Relaxed structures: amorphous SiO2/HfO2 with an oxide layer of 50% Po and 50% Y

Each slab has the added oxide between SiO2 below and HfO2 above. Learned potentials melted, quenched and relaxed it. DFT then relaxed only its middle, for up to 12 steps.

A slab (Hf24O110Po4Si24Y4), relaxed in r2SCAN:
166
Lattice="10.5 0 0 0 10.5 0 0 0 29" pbc="T T F"
O 7.487 4.775 5.033
O 4.785 4.361 5.142
O 6.222 2.207 5.305
O 2.153 3.563 5.502
O 9.976 4.324 5.466
O 9.567 6.902 5.498
Si 6.265 3.812 5.591
O 1.538 8.068 5.718
O 0.274 1.742 5.792
Si 8.825 5.439 5.796
O 9.984 9.557 5.887
O 6.051 10.086 5.865
O 8.296 1.01 5.959
Si 0.625 3.317 6.036
Si 3.409 4.463 6.025
O 2.889 5.972 6.047
O 4.306 8.141 6.122
Si 10.488 8.053 6.236
Si 6.728 1.001 6.289
Si 9.77 0.587 6.38
Si 2.859 7.511 6.487
Si 5.507 8.925 6.868
O 6.395 3.799 7.212
O 8.242 5.737 7.282
O 6.797 7.999 7.306
O 0.604 3.731 7.591
O 3.838 4.085 7.559
O 6.477 1.127 7.917
O 0.049 7.833 7.888
O 9.853 0.628 7.987
Si 7.15 6.618 8.099
O 2.609 7.785 8.07
Si 5.287 4.387 8.221
O 4.895 9.647 8.187
O 5.663 5.964 8.287
Si 1.262 8.062 8.927
Si 5.666 0.316 9.075
Si 0.749 3.506 9.226
Si 0.202 0.571 9.305
O 1.202 1.846 9.41
O 1.106 9.675 9.379
O 7.796 6.877 9.539
O 5.523 3.722 9.665
O 1.929 4.545 9.702
O 4.493 1.104 9.882
O 9.972 3.724 10.137
O 1.146 7.062 10.186
O 6.881 10.496 10.163
O 9.523 0.557 10.409
Si 1.809 5.666 10.888
Si 8.002 0.873 10.988
O 7.571 2.438 10.952
Po 2.99 0.407 11.134
Si 6.322 3.538 11.058
Si 7.53 6.526 11.091
O 7.148 4.963 11.341
O 4.274 9.24 11.371
O 3.266 6.144 11.456
O 6.575 7.74 11.586
O 2.614 2.296 11.923
O 8.956 6.602 11.861
Po 9.568 8.718 11.894
O 0.981 5.12 12.144
O 0.98 9.251 12.11
O 5.441 3.204 12.303
Y 9.54 4.197 12.298
Si 5.368 8.543 12.352
O 8.324 0.291 12.477
O 0.106 2.103 13.084
Si 3.446 6.432 13.066
Si 1.735 2.014 13.303
O 4.714 7.41 13.279
O 5.908 9.738 13.284
O 2.246 0.437 13.487
O 2.135 7.178 13.692
O 9.734 8.464 13.812
O 3.69 5.107 13.938
O 8.094 2.94 14.135
Hf 1.393 9.109 14.208
Hf 9.064 1.224 14.32
Y 5.319 3.607 14.366
O 9.918 4.928 14.388
O 2.135 2.951 14.552
O 5.104 1.412 14.887
Y 1.499 5.209 14.942
O 6.864 5.002 15.232
O 7.007 7.838 15.273
Po 5.767 9.999 15.278
O 0.059 10.433 15.314
O 7.737 10.466 15.261
O 3.05 9.257 15.451
O 0.723 7.789 15.832
Hf 8.876 4.076 15.855
Y 9.086 8.51 15.948
Si 6.928 6.417 16.011
O 9.522 2.126 16.112
Po 3.256 1.636 16.329
O 4.177 3.492 16.554
O 2.863 6.121 16.566
O 8.416 6.326 16.744
O 0.273 4.52 16.881
Hf 2.326 8.069 16.918
O 5.727 6.443 17.12
Hf 10.394 0.75 17.426
O 4.617 0.794 17.544
O 1.598 2.01 17.617
O 1.39 9.815 17.739
O 8.939 9.837 17.715
O 8.227 3.976 17.845
Hf 3.875 5.085 17.878
O 5.128 8.829 18.25
Hf 0.723 3.667 18.598
Si 5.639 7.346 18.591
O 2.3 7.58 18.834
O 9.82 2.066 18.901
Hf 8.56 5.793 18.889
O 2.557 4.284 18.994
O 7.18 7.382 19.103
O 9.754 7.392 19.08
O 4.655 6.285 19.267
Hf 5.226 0.187 19.356
O 6.443 1.852 19.379
Hf 8.013 2.916 19.635
Hf 8.652 8.949 19.561
Hf 1.686 9.175 19.669
O 10.033 4.698 19.866
O 7.2 4.751 20.017
O 3.332 10.246 20.037
O 6.919 9.908 20.06
O 10.341 9.979 20.064
O 1.595 3.443 21.695
O 5.097 3.44 21.694
O 8.592 3.442 21.693
O 1.599 8.693 21.7
O 5.093 8.691 21.693
O 8.594 8.691 21.696
O 1.595 0.721 21.892
O 5.093 0.719 21.892
O 8.594 0.718 21.89
O 1.595 5.971 21.89
O 5.095 5.968 21.888
O 8.595 5.97 21.89
Hf 3.345 4.856 22.176
Hf 6.844 4.856 22.177
Hf 10.344 4.858 22.177
Hf 3.344 10.106 22.181
Hf 6.842 10.106 22.178
Hf 10.344 10.107 22.181
Hf 1.595 2.193 23.28
Hf 5.094 2.194 23.281
Hf 8.593 2.194 23.278
Hf 1.597 7.442 23.282
Hf 5.095 7.443 23.278
Hf 8.595 7.443 23.281
O 3.342 1.047 23.707
O 6.845 1.048 23.703
O 10.344 1.048 23.705
O 3.346 3.488 23.652
O 6.844 3.49 23.654
O 10.341 3.49 23.651
O 3.346 6.295 23.703
O 6.845 6.297 23.702
O 10.346 6.297 23.704
O 3.348 8.738 23.658
O 6.842 8.739 23.653
O 10.344 8.739 23.656

A slab (Hf24O110Po4Si24Y4), relaxed in r2SCAN:
166
Lattice="10.5 0 0 0 10.5 0 0 0 30" pbc="T T F"
O 8.751 1.072 5.463
O 0.899 1.515 5.579
O 9.747 3.645 5.67
O 7.981 8.925 5.74
O 6.188 0.344 5.94
O 9.071 6.394 5.947
O 3.649 1.097 5.994
Si 9.928 2.061 6.05
Si 7.746 10.481 6.18
O 7.373 4.471 6.319
Si 8.949 4.845 6.452
Si 2.13 1.106 6.578
Si 8.864 7.868 6.622
O 10.311 8.581 6.701
Si 5.07 1.144 6.793
O 5.533 2.681 6.959
O 1.906 10.106 7.154
Si 6.373 3.944 7.469
O 9.815 1.931 7.679
O 2.064 2.247 7.711
O 8.029 0.079 7.785
O 5.334 5.141 7.81
Si 0.784 9.171 7.838
O 9.45 4.824 8.009
O 8.181 7.773 8.107
O 4.922 0.519 8.293
O 1.421 7.861 8.523
Si 9.256 0.728 8.618
O 7.304 3.575 8.763
O 10.433 10.126 8.85
O 3.167 4.187 8.96
Si 4.35 5.271 9.079
Si 2.384 2.801 9.175
O 3.718 6.763 9.158
Si 8.411 4.617 9.26
Si 4.099 0.224 9.631
Si 2.621 7.849 9.607
O 7.643 5.954 9.734
Si 8.384 7.396 9.675
O 3.162 9.383 9.658
O 3.187 1.573 9.961
O 1.077 3.175 9.996
O 8.976 1.252 10.127
O 9.892 7.073 10.255
O 9.134 4.064 10.544
O 5.087 4.983 10.498
O 7.678 8.448 10.662
O 5.279 10.413 10.663
O 1.908 7.447 11.025
Si 0.087 3.78 11.107
Si 0.454 6.807 11.476
O 0.687 5.183 11.666
Si 9.313 1.294 11.757
O 10.366 2.555 12.129
Si 5.295 5.063 12.118
Si 5.128 10.36 12.268
O 9.999 10.466 12.289
O 7.908 1.711 12.46
O 6.335 3.86 12.527
O 5.252 1.444 12.65
O 5.85 6.519 12.586
Po 7.478 7.886 12.686
O 3.713 9.762 12.673
O 10.487 7.553 12.821
O 3.878 4.827 12.888
O 6.299 9.47 12.941
Po 1.627 9.851 12.862
Si 6.565 2.344 13.045
Po 2.629 3.196 13.34
O 1.854 1.06 13.922
O 8.403 8.872 14.421
O 1.365 4.128 14.497
O 8.937 6.062 14.595
O 1.929 8.806 14.566
O 6.492 2.23 14.668
O 3.801 2.677 14.892
Po 9.95 7.853 15.075
Si 5.134 1.882 15.502
O 4.572 0.42 15.797
Y 3.261 7.376 15.796
Y 2.408 0.769 16.099
O 3.329 5.228 16.102
Si 8.622 5.538 16.133
O 7.265 4.724 16.439
O 0.552 10.197 16.444
Hf 1.404 4.586 16.534
O 9.803 4.533 16.594
O 8.807 1.221 16.688
O 1.388 6.855 16.812
O 8.702 7.051 16.845
O 5.371 2.684 16.907
O 5.046 7.238 16.905
O 1.761 2.656 17.03
Y 5.209 5.027 17.212
Si 9.886 0.291 17.371
Y 7.965 2.849 17.731
O 9.412 9.519 18.311
O 3.213 8.732 18.419
O 3.151 0.939 18.598
O 1.137 4.595 18.602
O 6.754 1.119 18.747
O 10.495 1.21 18.664
O 6.684 8.879 18.73
O 3.403 6.213 18.782
O 6.724 6.338 18.79
Hf 1.639 7.372 18.807
Hf 4.972 1.998 18.882
Hf 5.015 7.709 18.924
Hf 8.382 7.712 18.916
O 10.211 6.796 19.037
Hf 1.64 2.485 19.135
O 6.057 3.742 19.071
O 3.52 3.397 19.286
O 8.69 4.017 19.573
O 1.279 9.046 20.027
Hf 10.291 5.082 20.211
Hf 3.068 10.085 20.161
Hf 6.92 5.048 20.304
Hf 6.81 10.264 20.253
Hf 10.084 10.323 20.275
Hf 3.067 4.997 20.368
O 4.844 9.091 20.431
O 8.515 8.979 20.545
O 1.525 1.024 20.724
O 4.972 1.123 20.707
O 5.002 6.048 20.726
O 1.581 6.375 20.714
O 8.493 1.019 20.777
O 1.344 3.721 20.776
O 8.481 6.302 20.759
O 3.232 5.125 22.398
O 6.733 5.126 22.395
O 10.24 5.133 22.4
O 3.234 10.377 22.393
O 6.738 10.376 22.394
O 10.232 10.382 22.395
O 3.235 2.403 22.59
O 6.737 2.402 22.589
O 10.235 2.41 22.586
O 3.235 7.652 22.592
O 6.737 7.652 22.59
O 10.237 7.658 22.589
Hf 1.483 1.292 22.875
Hf 4.984 1.29 22.877
Hf 8.487 1.29 22.879
Hf 1.485 6.54 22.884
Hf 4.985 6.539 22.881
Hf 8.487 6.541 22.88
Hf 3.234 3.874 23.981
Hf 6.736 3.874 23.979
Hf 10.236 3.876 23.981
Hf 3.236 9.126 23.978
Hf 6.737 9.125 23.979
Hf 10.236 9.128 23.979
O 1.484 10.42 24.348
O 4.985 10.418 24.35
O 1.483 2.726 24.405
O 4.986 2.726 24.403
O 8.487 2.727 24.407
O 1.485 5.169 24.36
O 4.984 5.167 24.353
O 8.483 5.168 24.351
O 1.485 7.979 24.408
O 4.986 7.977 24.404
O 8.487 7.977 24.406
O 8.484 10.419 24.354

A slab (Hf24O110Po4Si24Y4), relaxed in r2SCAN:
166
Lattice="10.5 0 0 0 10.5 0 0 0 30" pbc="T T F"
O 8.5 3.417 5.134
O 6.526 1.433 5.653
Si 7.221 2.867 6.054
O 3.839 0.305 6.222
O 5.876 3.805 6.267
Si 9.366 3.855 6.524
Si 5.399 0.698 6.619
O 0.466 3.497 6.744
O 9.153 5.465 6.676
O 6.089 9.77 6.887
O 1.533 9.385 7.074
Si 2.679 0.043 7.37
O 8.234 2.994 7.406
O 3.312 3.668 7.367
O 7.688 7.738 7.464
O 1.906 1.447 7.602
Si 4.943 3.433 7.577
Si 1.785 3.06 7.669
O 5.182 1.82 7.809
Si 8.811 6.591 7.797
O 10.291 7.312 7.989
Si 6.584 8.789 8.054
Si 1.046 8.331 8.252
O 2.461 7.602 8.696
O 5.242 8.067 8.677
O 3.459 9.999 8.716
O 5.672 4.279 8.757
O 8.081 5.749 8.995
O 7.314 9.8 9.103
O 1.367 3.552 9.165
Si 3.756 8.474 9.248
O 0.505 9.265 9.466
O 3.713 2.831 9.976
Si 4.881 4.003 10.242
Si 7.862 0.223 10.323
O 9.443 0.622 10.284
O 1.552 0.934 10.531
O 10.031 4.815 10.502
Si 8.641 5.646 10.504
O 6.844 1.421 10.56
Si 1.082 4.358 10.55
O 4.266 5.443 10.665
Si 0.342 10.334 10.651
O 8.806 7.249 10.931
O 3.893 8.567 10.852
Si 2.653 2.022 10.97
O 1.747 5.742 11.145
O 1.729 3.267 11.621
O 7.803 9.738 11.642
O 5.478 3.507 11.698
O 7.789 5.022 11.714
O 6.269 7.653 11.719
Si 7.778 8.16 11.884
O 3.64 1.281 12.001
O 0.349 9.484 12.032
Si 4.838 8.332 12.158
Po 5.621 1.526 12.412
Po 3.312 5.391 12.548
Po 0.177 7.424 12.816
O 4.061 7.191 13.021
O 5.102 9.652 13.052
Si 8.201 4.747 13.278
O 8.506 7.97 13.325
O 8.479 3.144 13.498
O 9.596 5.52 13.668
O 1.719 6.226 13.797
O 6.877 5.048 14.183
O 0.94 0.666 14.424
O 4.88 1.612 14.414
O 0.302 8.515 14.58
O 2.28 3.166 14.796
O 8.4 0.997 15.031
Si 8.711 2.542 15.006
Y 8.444 9.407 15.048
O 2.908 9.507 15.063
Si 1.332 9.73 15.148
Hf 4.738 10.302 15.177
Si 1.231 2.023 15.263
O 10.308 2.876 15.405
Y 0.93 5.088 15.549
O 6.283 9.039 15.58
Si 6.682 4.61 15.774
O 7.831 3.442 16.038
O 5.203 4.059 16.106
O 7.138 5.88 16.64
O 0.696 9.712 16.629
O 1.903 1.589 16.672
Hf 3.603 2.938 16.652
O 4.817 0.841 16.912
O 9.911 5.888 16.907
O 8.59 8.355 16.872
O 2.3 4.373 17.111
Hf 6.536 7.815 17.235
O 1.701 6.926 17.379
Hf 10.498 7.929 17.471
O 4.907 6.893 17.8
O 6.252 9.354 18.536
O 3.659 2.31 18.589
Po 8.773 5.25 18.603
Y 1.585 0.572 18.677
Hf 1.716 5.524 18.831
Hf 5.161 0.594 18.939
O 0.164 4.111 18.902
O 6.687 4.098 18.97
O 0.3 9.223 19.001
O 3.483 9.938 19.036
O 7.322 6.835 19.112
O 10.022 1.322 19.262
O 3.555 4.876 19.303
Hf 5.396 5.715 19.317
O 7.285 1.159 19.433
O 10.148 6.748 19.371
Si 8.738 0.813 20.103
O 2.093 7.221 20.217
O 1.801 1.994 20.442
Hf 3.458 3.211 20.517
Y 6.887 8.528 20.478
O 5.143 1.975 20.561
Hf 6.895 3.022 20.646
Hf 0.079 3.06 20.627
O 5.058 7.243 20.584
Hf 0.413 8.238 20.649
Hf 3.587 8.639 20.587
O 8.743 4.481 20.841
O 8.821 9.822 20.841
O 1.667 4.492 21.03
O 5.217 9.863 21.024
O 5.338 4.47 21.111
O 1.787 9.662 21.108
O 8.751 1.972 21.251
O 0.015 3.37 22.703
O 3.513 3.362 22.705
O 7.009 3.366 22.708
O 0.014 8.62 22.704
O 3.514 8.614 22.696
O 7.014 8.618 22.7
O 0.015 0.646 22.89
O 3.515 0.641 22.898
O 7.016 0.645 22.893
O 0.013 5.897 22.901
O 3.514 5.888 22.892
O 7.015 5.893 22.895
Hf 1.761 4.778 23.187
Hf 5.264 4.773 23.186
Hf 8.765 4.78 23.189
Hf 1.764 10.028 23.182
Hf 5.266 10.027 23.182
Hf 8.765 10.029 23.183
Hf 0.016 2.113 24.285
Hf 3.515 2.111 24.289
Hf 7.015 2.111 24.288
Hf 0.015 7.367 24.289
Hf 3.515 7.361 24.28
Hf 7.015 7.364 24.283
O 1.763 0.963 24.711
O 5.267 0.964 24.71
O 8.766 0.963 24.711
O 1.761 3.405 24.661
O 5.26 3.406 24.665
O 8.766 3.405 24.659
O 1.766 6.216 24.712
O 5.264 6.215 24.706
O 8.762 6.216 24.717
O 1.767 8.657 24.655
O 5.264 8.656 24.654
O 8.764 8.658 24.657

A slab (Hf24O110Po4Si24Y4), relaxed in r2SCAN:
166
Lattice="10.5 0 0 0 10.5 0 0 0 29" pbc="T T F"
O 1.021 2.878 5.145
O 8.848 3.365 5.125
O 9.662 0.844 5.276
O 3.728 3.622 5.311
O 1.872 5.429 5.332
O 8.934 8.699 5.272
O 8.555 5.945 5.355
O 5.6 1.878 5.613
O 6.349 4.383 5.607
Si 10.038 2.383 5.665
Si 2.183 3.877 5.74
Si 7.954 4.515 5.871
O 3.03 7.819 5.959
Si 8.817 10.15 6.007
Si 5.149 3.364 6.059
Si 9.135 7.288 6.074
O 4.617 9.996 6.128
O 7.244 10.468 6.124
Si 1.817 6.752 6.287
O 0.26 7.228 6.252
Si 5.798 0.552 6.504
Si 4.233 8.568 6.794
O 5.679 7.827 6.989
O 10.024 2.492 7.293
O 2.139 3.711 7.361
O 8.223 7.359 7.433
O 8.171 4.303 7.487
O 9.385 9.998 7.508
O 4.959 3.397 7.687
O 2.187 6.271 7.798
O 5.723 0.973 8.086
Si 9.48 3.697 8.235
Si 6.803 7.678 8.158
O 0.044 4.913 8.337
O 3.749 8.803 8.308
O 1.15 9.013 8.306
Si 1.66 4.864 8.394
Si 5.064 2.265 8.822
Si 10.202 9.527 8.79
Si 2.469 8.765 9.24
O 6.832 8.975 9.183
O 3.532 2.08 9.373
O 6.22 6.759 9.384
O 9.341 3.095 9.719
O 9.523 8.361 9.738
O 10.355 0.27 9.84
O 2.381 4.538 9.793
O 5.928 2.803 10.08
O 2.542 7.457 10.216
O 2.565 10.053 10.211
Si 2.795 3.084 10.417
Si 6.145 8.109 10.507
O 1.331 2.491 10.823
Si 10.289 3.005 11.026
O 5.585 9.61 11.211
Si 8.994 8.235 11.277
Si 10.191 0.284 11.443
O 4.964 7.198 11.489
O 7.473 7.687 11.519
Si 5.481 3.067 11.637
O 3.841 3.29 11.631
Si 3.324 7.242 11.639
O 10.223 4.386 11.787
Si 2.528 10.125 11.805
O 9.672 1.762 11.913
O 9.007 9.768 11.887
O 10.092 7.389 12.092
O 1.026 10.433 12.27
Si 5.202 0.125 12.4
O 3.629 0.619 12.401
O 5.901 1.62 12.362
O 6.165 4.281 12.383
O 3.021 8.7 12.397
O 2.721 6.235 12.714
Po 0.037 5.762 13.245
Y 6.429 6.168 13.292
O 8.605 5.512 13.716
O 5.59 9.924 13.809
Po 8.15 1.036 13.94
Po 2.805 7.844 14.738
O 9.812 0.239 14.751
O 4.779 7.134 14.796
O 8.41 2.686 15.04
O 8.216 7.785 14.985
O 6.564 5.42 15.48
O 0.03 5.624 15.505
O 7.537 10.485 15.544
O 1.726 0.933 15.65
O 4.502 3.742 15.8
Hf 8.516 5.953 15.834
Po 5.647 9.656 15.89
O 0.729 8.42 15.989
Hf 3.213 2.123 16.073
O 2.673 6.335 16.085
O 3.458 9.281 16.085
O 5.129 1.108 16.192
Hf 9.177 9.085 16.167
Y 10.21 1.951 16.315
O 1.556 3.325 16.542
Hf 4.708 5.625 16.476
Y 6.643 3.081 16.923
Hf 0.871 6.67 17.175
O 8.485 4.479 17.341
O 9.403 7.165 17.313
O 7.491 8.911 17.39
Y 1.728 10.018 17.47
O 8.149 1.686 17.582
O 10.07 10.414 17.628
O 3.024 1.431 17.916
O 3.3 4.72 17.957
O 5.878 4.952 18.026
O 5.163 7.486 18.109
O 2.01 7.945 18.277
Hf 1.665 3.554 18.499
O 0.205 2.225 18.652
O 0.422 5.173 18.677
O 5.446 2.595 18.953
Hf 6.956 8.38 19.118
Hf 9.037 1.151 19.183
Hf 8.943 4.863 19.223
Hf 3.719 8.123 19.338
O 5.354 9.77 19.262
Hf 4.336 1.023 19.448
Hf 4.555 4.471 19.446
O 7.88 6.501 19.767
O 2.835 10.016 19.789
O 3.038 2.994 19.933
O 8.307 3.051 19.86
O 8.068 9.94 19.851
O 3.388 6.298 19.977
O 4.207 1.2 21.515
O 9.455 1.197 21.496
O 4.205 4.698 21.515
O 9.455 4.692 21.5
O 4.208 8.194 21.514
O 9.455 8.197 21.497
O 1.679 1.196 21.702
O 6.926 1.193 21.699
O 1.681 4.692 21.705
O 6.926 4.694 21.693
O 1.682 8.197 21.704
O 6.927 8.193 21.69
Hf 2.797 2.944 22.001
Hf 8.044 2.944 21.977
Hf 2.798 6.445 21.998
Hf 8.046 6.444 21.977
Hf 2.796 9.947 21.997
Hf 8.044 9.943 21.976
Hf 0.203 1.193 23.085
Hf 5.462 1.192 23.097
Hf 0.207 4.691 23.087
Hf 5.463 4.693 23.094
Hf 0.206 8.194 23.085
Hf 5.464 8.191 23.092
O 1.355 2.941 23.522
O 4.168 2.948 23.474
O 6.611 2.945 23.51
O 9.412 2.943 23.452
O 1.353 6.444 23.514
O 4.167 6.445 23.474
O 6.611 6.444 23.508
O 9.414 6.445 23.452
O 1.352 9.944 23.518
O 4.167 9.947 23.469
O 6.61 9.938 23.511
O 9.411 9.949 23.451

A slab (Hf24O110Po4Si24Y4), relaxed in r2SCAN:
166
Lattice="10.5 0 0 0 10.5 0 0 0 29" pbc="T T F"
O 0.058 4.29 5.017
O 0.013 8.662 5.009
O 9.067 2.102 5.126
O 8.322 10.027 5.088
O 1.52 6.485 5.26
O 8.272 7.332 5.283
O 2.578 8.879 5.349
O 6.614 1.457 5.407
O 2.605 4.09 5.382
O 8.034 4.657 5.479
Si 9.26 3.594 5.686
Si 1.286 8.006 5.737
Si 9.034 8.709 5.659
Si 8.101 0.973 5.762
Si 1.323 4.971 5.757
O 4.821 10.1 5.772
O 4.25 2.17 5.866
O 4.728 7.453 5.903
O 4.949 4.838 6.205
Si 3.943 8.838 6.199
Si 5.319 1.043 6.262
Si 3.852 3.66 6.295
Si 8.076 6.075 6.286
Si 5.199 6.271 6.909
O 6.773 6.34 7.17
O 9.481 3.463 7.303
O 9.126 8.83 7.283
O 8.233 0.871 7.385
O 1.112 4.947 7.385
O 9.29 6.03 7.368
O 1.049 8.034 7.35
O 3.565 8.89 7.778
O 5.707 0.946 7.853
O 3.523 3.583 7.855
Si 10.117 4.784 8.007
Si 10.39 8.672 8.286
O 4.507 6.543 8.357
Si 7.152 0.854 8.604
O 1.491 1.993 8.632
O 0.419 10.122 8.818
Si 2.704 2.972 9.112
Si 3.744 7.856 9.056
O 9.938 7.71 9.434
O 7.358 2.2 9.551
O 9.939 4.723 9.595
O 7.512 10.15 9.618
Si 0.782 0.92 9.674
O 2.442 7.507 9.877
O 3.877 2.222 9.955
O 7.281 5.121 10.011
O 9.877 1.649 10.114
Po 5.66 3.811 10.117
O 2.224 4.174 10.134
O 4.863 8.525 10.086
Si 8.756 5.018 10.714
Si 8.508 2.077 10.781
O 1.623 0.669 11.047
Y 0.588 7.205 11.066
Si 7.976 9.881 11.179
O 4.336 5.083 11.415
O 9.511 9.388 11.447
O 8.55 3.516 11.477
Si 5.2 8.757 11.646
Si 2.682 4.548 11.666
O 9.313 6.053 11.743
O 8.029 0.923 11.824
O 5.772 2.77 11.785
O 6.82 8.978 11.82
Y 3.79 1.466 12.042
O 1.976 5.84 12.287
O 4.383 9.909 12.387
O 4.821 7.401 12.527
O 2.72 3.285 12.634
O 6.648 5.412 12.703
Si 5.109 5.804 12.749
O 1.334 8.573 12.749
Po 0.255 10.244 12.928
O 9.712 3.816 13.693
Po 7.642 3.978 13.883
Y 2.748 7.23 13.893
O 4.236 5.471 14.044
O 9.465 9.258 14.157
O 4.128 1.582 14.413
O 0.413 1.718 15.058
Si 10.094 3.086 15.088
O 7.76 5.476 15.175
O 1.146 6.819 15.324
O 1.548 9.852 15.276
Po 3.6 3.213 15.486
Hf 10.483 8.498 15.623
O 8.585 2.847 15.738
O 3.8 8.122 15.704
Y 3.779 10.389 15.944
O 0.243 4.095 16.189
O 2.705 1.848 16.676
O 5.144 2.995 16.729
O 6.209 8.301 16.749
O 5.266 6.018 16.816
Hf 7.312 6.458 16.843
O 9.226 7.334 16.779
Hf 0.943 0.739 16.878
Si 4.736 7.513 16.857
Hf 0.941 5.847 17.116
O 10.065 9.8 17.077
O 5.402 0.196 17.358
Hf 9.056 3.509 17.688
O 2.666 5.149 17.684
O 2.394 10.128 17.884
O 7.58 4.903 18.031
O 0.981 7.742 18.008
O 10.256 1.87 18.06
O 7.509 2.031 18.192
Hf 5.618 1.97 18.402
O 10.125 5.144 18.406
O 4.248 8.046 18.378
Hf 6.212 9.278 18.635
Hf 9.503 8.495 18.711
O 7.603 7.388 18.817
O 8.048 9.982 18.768
Hf 2.387 8.593 19.218
Hf 8.939 1.183 19.54
Hf 3.092 4.933 19.646
O 5.485 0.218 19.818
O 8.847 3.38 19.759
O 5.036 3.511 19.784
Hf 8.614 5.609 19.762
O 0.049 9.983 19.803
O 1.713 3.762 20.168
O 2.251 6.669 20.183
O 9.9 7.125 20.162
O 7.545 1.159 21.035
O 2.456 9.386 21.106
O 10.074 1.596 21.242
O 9.752 4.966 21.441
O 7.459 5.975 21.416
O 4.042 5.189 21.533
O 7.631 8.806 21.472
O 4.946 8.563 21.614
Hf 0.835 0.013 21.814
Hf 0.55 3.358 21.778
Hf 5.534 3.671 21.799
Hf 5.976 10.409 21.881
O 4.839 1.749 21.954
Hf 0.442 6.62 22.035
O 10.483 8.589 22.15
O 1.862 1.909 22.305
Hf 6.113 7.093 22.561
Hf 8.533 1.594 22.724
O 7.167 3.089 22.846
O 1.478 4.815 22.784
Hf 8.322 4.902 22.941
Hf 3.321 8.729 23.017
O 6.044 5.165 23.248
O 2.025 7.143 23.243
Hf 8.706 8.873 23.183
O 9.854 0.145 23.334
Hf 3.332 5.402 23.348
O 7.356 0.051 23.39
Hf 3.448 1.499 23.387
O 9.63 3.283 23.367
O 9.405 6.562 23.427
O 2.127 10.291 23.547
O 4.64 10.31 23.507
O 4.41 7.115 23.78
O 3.779 3.45 23.862
O 7.172 7.851 23.954
